Relaxed structures from a DFT study of ZnMe2 adsorbed on TiN(111), with a full layer of NH in the places of the next N

They can include metastable forms and reference structures, such as a clean host or a free molecule. Learned potentials proposed many of the starting structures, and made any amorphous part.

A slab (C2H18N48O12Ti48Zn), relaxed in r2SCAN+rVV10 with the first 48 atoms held:
129
Lattice="10.3475 0 0 -5.1737 8.9612 0 0 0 31" pbc="T T F"
O 1.725 0 5
O 6.898 0 5
O -0.862 1.494 5
O 4.311 1.494 5
O 1.725 2.987 5
O 6.898 2.987 5
O -0.862 4.481 5
O 4.311 4.481 5
O -3.449 5.974 5
O 1.725 5.974 5
O -0.862 7.468 5
O 4.311 7.468 5
Ti 3.449 0 5.95
Ti 8.623 0 5.95
Ti 0.862 1.494 5.95
Ti 6.036 1.494 5.95
Ti -1.725 2.987 5.95
Ti 3.449 2.987 5.95
Ti 0.862 4.481 5.95
Ti 6.036 4.481 5.95
Ti -1.725 5.974 5.95
Ti 3.449 5.974 5.95
Ti -4.311 7.468 5.95
Ti 0.862 7.468 5.95
N 0 0 7.17
N 5.174 0 7.17
N 2.587 1.494 7.17
N 7.761 1.494 7.17
N 0 2.987 7.17
N 5.174 2.987 7.17
N -2.587 4.481 7.17
N 2.587 4.481 7.17
N 0 5.974 7.17
N 5.174 5.974 7.17
N -2.587 7.468 7.17
N 2.587 7.468 7.17
Ti 1.725 0 8.389
Ti 6.898 0 8.389
Ti -0.862 1.494 8.389
Ti 4.311 1.494 8.389
Ti 1.725 2.987 8.389
Ti 6.898 2.987 8.389
Ti -0.862 4.481 8.389
Ti 4.311 4.481 8.389
Ti -3.449 5.974 8.389
Ti 1.725 5.974 8.389
Ti -0.862 7.468 8.389
Ti 4.311 7.468 8.389
N 3.449 0 9.611
N 8.623 0 9.611
N 0.862 1.494 9.611
N 6.037 1.494 9.61
N -1.724 2.987 9.611
N 3.449 2.988 9.61
N 0.862 4.481 9.611
N 6.037 4.481 9.611
N -1.725 5.974 9.611
N 3.45 5.975 9.611
N -4.311 7.468 9.611
N 0.862 7.468 9.61
Ti 0.001 0.002 10.838
Ti 5.176 0.001 10.833
Ti 2.587 1.496 10.834
Ti 7.761 1.495 10.835
Ti 0 2.988 10.835
Ti 5.173 2.986 10.833
Ti -2.586 4.482 10.837
Ti 2.587 4.481 10.832
Ti 0.002 5.976 10.834
Ti 5.175 5.976 10.837
Ti -2.587 7.468 10.838
Ti 2.587 7.468 10.834
N 4.312 1.495 12.048
N 4.311 4.48 12.048
N -0.861 7.468 12.05
N 1.723 0 12.053
N 6.898 0.001 12.051
N -0.861 1.494 12.052
N 1.724 2.987 12.051
N 6.899 2.987 12.051
N -0.861 4.481 12.052
N -3.449 5.976 12.056
N 1.724 5.975 12.051
N 4.313 7.469 12.053
Ti 3.453 0.009 13.273
Ti 8.623 0.002 13.281
Ti 0.868 1.496 13.29
Ti 6.038 1.5 13.284
Ti -1.72 2.987 13.285
Ti 3.452 2.995 13.282
Ti 0.863 4.485 13.283
Ti 6.041 4.482 13.282
Ti -1.723 5.976 13.286
Ti 3.446 5.98 13.279
Ti -4.309 7.469 13.302
Ti 0.86 7.474 13.286
N -0.001 0.001 14.359
N 5.171 0.002 14.356
N 2.591 1.496 14.352
N 7.761 1.493 14.356
N 0.001 2.987 14.358
N 5.173 2.99 14.356
N -2.585 4.479 14.354
N 2.589 4.483 14.356
N -0.001 5.976 14.358
N 5.17 5.975 14.351
N -2.584 7.467 14.354
N 2.585 7.469 14.355
H 5.168 0.006 15.371
H 10.31 0.007 15.372
H 2.614 1.487 15.367
H 7.75 1.485 15.37
H 0.001 2.98 15.373
H 5.149 2.978 15.37
H -2.577 4.465 15.369
H 2.579 4.462 15.37
H 5.113 5.875 15.358
H 0.004 5.965 15.372
H -2.513 7.545 15.362
H 2.577 7.455 15.37
H 1.451 0.393 16.93
H 6.121 4.418 16.934
H -2.137 8.658 17.256
H 4.568 5.121 17.384
Zn -3.95 6.885 17.465
C 5.638 5.125 17.613
C -3.186 8.647 17.567
H 1.946 0.057 18.595
H 5.754 4.75 18.634

A slab (C2H18N48O12Ti48Zn), relaxed in r2SCAN+rVV10 with the first 48 atoms held:
129
Lattice="10.3475 0 0 -5.1737 8.9612 0 0 0 31" pbc="T T F"
O 1.725 0 5
O 6.898 0 5
O -0.862 1.494 5
O 4.311 1.494 5
O 1.725 2.987 5
O 6.898 2.987 5
O -0.862 4.481 5
O 4.311 4.481 5
O -3.449 5.974 5
O 1.725 5.974 5
O -0.862 7.468 5
O 4.311 7.468 5
Ti 3.449 0 5.95
Ti 8.623 0 5.95
Ti 0.862 1.494 5.95
Ti 6.036 1.494 5.95
Ti -1.725 2.987 5.95
Ti 3.449 2.987 5.95
Ti 0.862 4.481 5.95
Ti 6.036 4.481 5.95
Ti -1.725 5.974 5.95
Ti 3.449 5.974 5.95
Ti -4.311 7.468 5.95
Ti 0.862 7.468 5.95
N 0 0 7.17
N 5.174 0 7.17
N 2.587 1.494 7.17
N 7.761 1.494 7.17
N 0 2.987 7.17
N 5.174 2.987 7.17
N -2.587 4.481 7.17
N 2.587 4.481 7.17
N 0 5.974 7.17
N 5.174 5.974 7.17
N -2.587 7.468 7.17
N 2.587 7.468 7.17
Ti 1.725 0 8.389
Ti 6.898 0 8.389
Ti -0.862 1.494 8.389
Ti 4.311 1.494 8.389
Ti 1.725 2.987 8.389
Ti 6.898 2.987 8.389
Ti -0.862 4.481 8.389
Ti 4.311 4.481 8.389
Ti -3.449 5.974 8.389
Ti 1.725 5.974 8.389
Ti -0.862 7.468 8.389
Ti 4.311 7.468 8.389
N 3.448 0 9.611
N 8.624 0 9.611
N 0.862 1.493 9.612
N 6.036 1.494 9.61
N -1.724 2.987 9.61
N 3.449 2.988 9.61
N 0.863 4.481 9.61
N 6.036 4.481 9.611
N -1.725 5.974 9.61
N 3.45 5.974 9.611
N -4.312 7.468 9.612
N 0.862 7.468 9.609
Ti 0 -0.001 10.84
Ti 5.176 0.002 10.831
Ti 2.588 1.495 10.836
Ti 7.761 1.496 10.833
Ti 0 2.989 10.835
Ti 5.173 2.986 10.834
Ti -2.587 4.481 10.835
Ti 2.587 4.48 10.834
Ti 0.002 5.975 10.832
Ti 5.174 5.976 10.84
Ti -2.587 7.468 10.837
Ti 2.587 7.468 10.834
N 6.899 0.001 12.049
N 1.725 5.974 12.05
N -0.861 7.468 12.046
N -0.863 1.494 12.051
N 4.312 1.495 12.05
N 1.725 2.988 12.052
N 6.899 2.986 12.05
N -0.862 4.48 12.051
N 4.31 4.48 12.051
N -3.45 5.976 12.055
N 4.313 7.468 12.056
N -3.45 8.96 12.055
Ti 3.452 0.009 13.278
Ti 8.624 0.001 13.285
Ti 0.868 1.499 13.284
Ti 6.037 1.497 13.283
Ti -1.721 2.984 13.285
Ti 3.452 2.997 13.287
Ti 0.863 4.486 13.284
Ti 6.041 4.482 13.281
Ti -1.722 5.971 13.278
Ti 3.448 5.982 13.285
Ti -4.305 7.471 13.308
Ti 0.857 7.471 13.278
N 0.001 0.005 14.355
N 2.589 1.497 14.355
N 7.76 1.492 14.357
N 0.001 2.987 14.356
N 5.175 2.989 14.357
N -2.585 4.478 14.353
N 2.587 4.485 14.358
N -0.002 5.977 14.355
N 5.176 5.97 14.358
N -2.584 7.47 14.353
N 2.583 7.469 14.354
N -0.002 8.96 14.356
H 10.318 0.017 15.369
H 2.59 1.487 15.37
H 7.754 1.473 15.372
H -0.005 2.984 15.371
H 5.171 2.971 15.371
H 2.572 4.48 15.373
H 7.75 4.454 15.367
H 5.12 5.912 15.369
H 0 5.978 15.369
H -2.439 7.443 15.356
H 2.519 7.474 15.366
H 0.006 8.956 15.371
H 4.191 7.393 16.669
H -1.699 5.808 16.976
H -1.254 7.483 17.297
Zn -3.772 7.174 17.49
C -1.919 6.672 17.608
C 4.721 7.661 17.585
H 4.604 8.739 17.733
H 4.231 7.16 18.425
H -1.66 6.41 18.638

A slab (C2H18N48O12Ti48Zn), relaxed in r2SCAN+rVV10 with the first 48 atoms held:
129
Lattice="10.3475 0 0 -5.1737 8.9612 0 0 0 31" pbc="T T F"
O 1.725 0 5
O 6.898 0 5
O -0.862 1.494 5
O 4.311 1.494 5
O 1.725 2.987 5
O 6.898 2.987 5
O -0.862 4.481 5
O 4.311 4.481 5
O -3.449 5.974 5
O 1.725 5.974 5
O -0.862 7.468 5
O 4.311 7.468 5
Ti 3.449 0 5.95
Ti 8.623 0 5.95
Ti 0.862 1.494 5.95
Ti 6.036 1.494 5.95
Ti -1.725 2.987 5.95
Ti 3.449 2.987 5.95
Ti 0.862 4.481 5.95
Ti 6.036 4.481 5.95
Ti -1.725 5.974 5.95
Ti 3.449 5.974 5.95
Ti -4.311 7.468 5.95
Ti 0.862 7.468 5.95
N 0 0 7.17
N 5.174 0 7.17
N 2.587 1.494 7.17
N 7.761 1.494 7.17
N 0 2.987 7.17
N 5.174 2.987 7.17
N -2.587 4.481 7.17
N 2.587 4.481 7.17
N 0 5.974 7.17
N 5.174 5.974 7.17
N -2.587 7.468 7.17
N 2.587 7.468 7.17
Ti 1.725 0 8.389
Ti 6.898 0 8.389
Ti -0.862 1.494 8.389
Ti 4.311 1.494 8.389
Ti 1.725 2.987 8.389
Ti 6.898 2.987 8.389
Ti -0.862 4.481 8.389
Ti 4.311 4.481 8.389
Ti -3.449 5.974 8.389
Ti 1.725 5.974 8.389
Ti -0.862 7.468 8.389
Ti 4.311 7.468 8.389
N 3.449 0 9.611
N 8.623 0 9.611
N 0.862 1.493 9.61
N 6.036 1.493 9.611
N -1.725 2.987 9.61
N 3.45 2.988 9.61
N 0.863 4.482 9.609
N 6.036 4.481 9.611
N -1.725 5.975 9.611
N 3.45 5.975 9.612
N -4.312 7.468 9.611
N 0.863 7.468 9.611
Ti 0.001 0 10.838
Ti 5.174 0 10.835
Ti 2.589 1.494 10.833
Ti 7.761 1.496 10.835
Ti -0.001 2.99 10.831
Ti 5.174 2.988 10.834
Ti -2.586 4.481 10.834
Ti 2.587 4.48 10.834
Ti 0.001 5.975 10.833
Ti 5.175 5.976 10.839
Ti -2.586 7.469 10.836
Ti 2.588 7.47 10.839
N -0.864 1.495 12.049
N 1.725 2.988 12.046
N -0.862 4.481 12.05
N 6.899 0.001 12.053
N 4.311 1.493 12.052
N 6.899 2.987 12.051
N 4.311 4.481 12.051
N -3.449 5.976 12.052
N 1.725 5.975 12.051
N -0.862 7.469 12.052
N 4.313 7.469 12.058
N -3.447 8.96 12.052
Ti 3.447 0.007 13.29
Ti 8.624 0.002 13.293
Ti 0.867 1.505 13.269
Ti 6.039 1.495 13.284
Ti -1.719 2.99 13.285
Ti 3.455 2.993 13.282
Ti 0.865 4.487 13.279
Ti 6.043 4.479 13.28
Ti -1.724 5.976 13.28
Ti 3.451 5.977 13.288
Ti -4.312 7.471 13.297
Ti 0.86 7.471 13.285
N -0.002 0.004 14.351
N 5.173 0.001 14.357
N 2.585 1.498 14.354
N 7.763 1.495 14.359
N 0.004 2.987 14.354
N 5.175 2.988 14.355
N -2.585 4.481 14.356
N 2.587 4.48 14.355
N 0 5.974 14.355
N 5.177 5.972 14.358
N -2.587 7.469 14.359
N 2.583 7.469 14.353
H 0.077 0.121 15.355
H 2.569 1.508 15.368
H 7.75 1.497 15.374
H 0.006 2.989 15.369
H 5.163 2.974 15.37
H 2.546 4.438 15.368
H 7.76 4.468 15.37
H 5.173 5.899 15.37
H 0.001 5.959 15.37
H -2.569 7.427 15.372
H 2.564 7.441 15.367
H -0.008 8.954 15.372
H 3.449 5.826 16.75
H -3.256 8.869 16.911
H 0.724 1.151 17.282
Zn 4.865 7.799 17.487
C 1.086 0.16 17.574
C 3.475 6.481 17.624
H 2.493 6.955 17.713
H 3.62 5.859 18.512
H 1.475 0.238 18.593

A slab (C2H18N48O12Ti48Zn), relaxed in rev-vdW-DF2 with the first 48 atoms held:
129
Lattice="10.362 0 0 -5.181 8.9737 0 0 0 31.0434" pbc="T T F"
O 1.727 0 5.007
O 6.908 0 5.007
O -0.863 1.496 5.007
O 4.317 1.496 5.007
O 1.727 2.991 5.007
O 6.908 2.991 5.007
O -0.863 4.487 5.007
O 4.317 4.487 5.007
O -3.454 5.982 5.007
O 1.727 5.982 5.007
O -0.863 7.479 5.007
O 4.317 7.479 5.007
Ti 3.454 0 5.958
Ti 8.635 0 5.958
Ti 0.863 1.496 5.958
Ti 6.045 1.496 5.958
Ti -1.727 2.991 5.958
Ti 3.454 2.991 5.958
Ti 0.863 4.487 5.958
Ti 6.045 4.487 5.958
Ti -1.727 5.982 5.958
Ti 3.454 5.982 5.958
Ti -4.317 7.479 5.958
Ti 0.863 7.479 5.958
N 0 0 7.18
N 5.181 0 7.18
N 2.591 1.496 7.18
N 7.772 1.496 7.18
N 0 2.991 7.18
N 5.181 2.991 7.18
N -2.591 4.487 7.18
N 2.591 4.487 7.18
N 0 5.982 7.18
N 5.181 5.982 7.18
N -2.591 7.479 7.18
N 2.591 7.479 7.18
Ti 1.727 0 8.401
Ti 6.908 0 8.401
Ti -0.863 1.496 8.401
Ti 4.317 1.496 8.401
Ti 1.727 2.991 8.401
Ti 6.908 2.991 8.401
Ti -0.863 4.487 8.401
Ti 4.317 4.487 8.401
Ti -3.454 5.982 8.401
Ti 1.727 5.982 8.401
Ti -0.863 7.479 8.401
Ti 4.317 7.479 8.401
N 3.454 0.001 9.623
N 8.635 0.001 9.624
N 0.863 1.496 9.624
N 6.045 1.496 9.624
N -1.727 2.991 9.624
N 3.455 2.992 9.624
N 0.864 4.487 9.623
N 6.045 4.487 9.624
N -1.727 5.983 9.623
N 3.454 5.983 9.624
N -4.318 7.479 9.624
N 0.864 7.479 9.624
Ti 5.181 0.003 10.849
Ti 2.592 1.497 10.849
Ti 0 5.982 10.849
Ti -2.588 7.479 10.849
Ti 0 0.002 10.853
Ti 7.772 1.497 10.853
Ti 0.002 2.993 10.851
Ti 5.182 2.993 10.85
Ti -2.59 4.489 10.851
Ti 2.591 4.487 10.85
Ti 5.181 5.984 10.852
Ti 2.592 7.48 10.853
N 1.728 0.001 12.065
N 6.909 0.002 12.069
N -0.864 1.496 12.069
N 4.318 1.497 12.067
N 1.728 2.993 12.067
N 6.908 2.991 12.068
N -0.863 4.488 12.067
N 4.318 4.487 12.068
N -3.453 5.983 12.067
N 1.727 5.982 12.066
N -0.864 7.479 12.065
N 4.317 7.479 12.071
Ti 3.452 0.004 13.297
Ti 8.639 0.002 13.312
Ti 0.866 1.504 13.296
Ti 6.045 1.495 13.303
Ti -1.723 2.995 13.296
Ti 3.456 2.995 13.298
Ti 0.865 4.494 13.301
Ti 6.048 4.486 13.299
Ti -1.727 5.986 13.299
Ti 3.457 5.985 13.302
Ti -4.315 7.478 13.297
Ti 0.86 7.482 13.291
N 0.002 0.003 14.378
N 2.589 1.496 14.382
N 7.772 1.497 14.384
N 0.001 2.994 14.382
N 5.182 2.991 14.384
N -2.59 4.487 14.382
N 2.591 4.489 14.384
N 0.001 5.986 14.382
N 5.183 5.981 14.38
N -2.591 7.48 14.381
N 2.591 7.476 14.377
N -0.002 8.973 14.38
H 2.597 1.488 15.406
H 7.769 1.519 15.407
H 0.001 2.99 15.406
H 5.174 2.981 15.408
H 2.584 4.473 15.408
H 7.771 4.482 15.406
H -0.014 5.985 15.406
H 5.181 5.957 15.403
H -2.584 7.484 15.405
H 2.506 7.456 15.396
H -0.023 8.947 15.403
H -5.103 8.972 15.398
H 6.784 0.272 17.031
H 6.13 7.257 17.06
H 1.423 7.527 17.449
H 1.127 0.005 17.473
C -4.574 8.047 17.746
Zn 3.863 8.254 17.665
C 1.938 8.46 17.725
H 1.614 8.736 18.74
H -4.262 7.775 18.766

A slab (C2H18N48O12Ti48Zn), relaxed in vdW-DF2 with the first 48 atoms held:
129
Lattice="10.6041 0 0 -5.3021 9.1834 0 0 0 31.7688" pbc="T T F"
O 1.768 0 5.124
O 7.069 0 5.124
O -0.883 1.531 5.124
O 4.418 1.531 5.124
O 1.768 3.061 5.124
O 7.069 3.061 5.124
O -0.883 4.592 5.124
O 4.418 4.592 5.124
O -3.535 6.122 5.124
O 1.768 6.122 5.124
O -0.883 7.653 5.124
O 4.418 7.653 5.124
Ti 3.534 0 6.098
Ti 8.837 0 6.098
Ti 0.883 1.531 6.098
Ti 6.186 1.531 6.098
Ti -1.768 3.061 6.098
Ti 3.534 3.061 6.098
Ti 0.883 4.592 6.098
Ti 6.186 4.592 6.098
Ti -1.768 6.122 6.098
Ti 3.534 6.122 6.098
Ti -4.418 7.653 6.098
Ti 0.883 7.653 6.098
N 0 0 7.348
N 5.302 0 7.348
N 2.651 1.531 7.348
N 7.953 1.531 7.348
N 0 3.061 7.348
N 5.302 3.061 7.348
N -2.651 4.592 7.348
N 2.651 4.592 7.348
N 0 6.122 7.348
N 5.302 6.122 7.348
N -2.651 7.653 7.348
N 2.651 7.653 7.348
Ti 1.768 0 8.597
Ti 7.069 0 8.597
Ti -0.883 1.531 8.597
Ti 4.418 1.531 8.597
Ti 1.768 3.061 8.597
Ti 7.069 3.061 8.597
Ti -0.883 4.592 8.597
Ti 4.418 4.592 8.597
Ti -3.535 6.122 8.597
Ti 1.768 6.122 8.597
Ti -0.883 7.653 8.597
Ti 4.418 7.653 8.597
N 3.535 0.001 9.847
N 8.837 0.001 9.848
N 0.884 1.531 9.847
N 6.186 1.531 9.848
N -1.767 3.062 9.848
N 3.535 3.062 9.848
N 0.884 4.592 9.847
N 6.186 4.592 9.847
N -1.767 6.123 9.847
N 3.535 6.123 9.848
N -4.418 7.653 9.848
N 0.884 7.653 9.848
Ti 0 0.002 11.104
Ti 5.302 0.003 11.102
Ti 2.653 1.531 11.102
Ti 7.953 1.532 11.105
Ti 0.001 3.063 11.103
Ti 5.303 3.063 11.103
Ti -2.651 4.595 11.103
Ti 2.65 4.592 11.103
Ti 0 6.122 11.101
Ti 5.302 6.123 11.104
Ti -2.648 7.655 11.102
Ti 2.652 7.655 11.105
N 1.769 0.001 12.344
N 7.07 0.001 12.346
N -0.884 1.531 12.347
N 4.418 1.531 12.346
N 1.768 3.062 12.346
N 7.069 3.062 12.346
N -0.883 4.593 12.346
N 4.418 4.591 12.346
N -3.534 6.122 12.346
N 1.767 6.121 12.345
N -0.885 7.653 12.345
N 4.418 7.654 12.348
Ti 3.533 0.004 13.617
Ti 8.84 0.002 13.625
Ti 0.886 1.538 13.61
Ti 6.186 1.531 13.616
Ti -1.764 3.065 13.612
Ti 3.537 3.065 13.613
Ti 0.886 4.599 13.617
Ti 6.189 4.591 13.616
Ti -1.767 6.126 13.616
Ti 3.538 6.125 13.616
Ti -4.416 7.654 13.61
Ti 0.881 7.657 13.606
N 0.001 0.003 14.689
N 5.301 -0.001 14.693
N 2.649 1.53 14.696
N 7.954 1.531 14.696
N 0.001 3.063 14.695
N 5.303 3.06 14.696
N -2.651 4.592 14.696
N 2.651 4.594 14.697
N 0.001 6.125 14.696
N 5.303 6.121 14.694
N -2.653 7.654 14.696
N 2.651 7.651 14.691
H 0.058 0.005 15.705
H 2.653 1.526 15.715
H 7.943 1.547 15.715
H 0.001 3.061 15.714
H 5.297 3.052 15.716
H 2.648 4.582 15.716
H 7.953 4.589 15.715
H -0.008 6.128 15.715
H 5.309 6.108 15.713
H 2.589 7.63 15.706
H -2.657 7.655 15.716
H -0.006 9.169 15.713
H 6.97 0.462 17.515
H 6.15 7.412 17.524
H 1.422 7.909 17.755
H -4.214 9.139 17.837
Zn 3.902 8.518 18.108
C 1.945 8.791 18.137
C -4.746 8.244 18.171
H -4.428 8.018 19.191
H 1.602 8.977 19.157
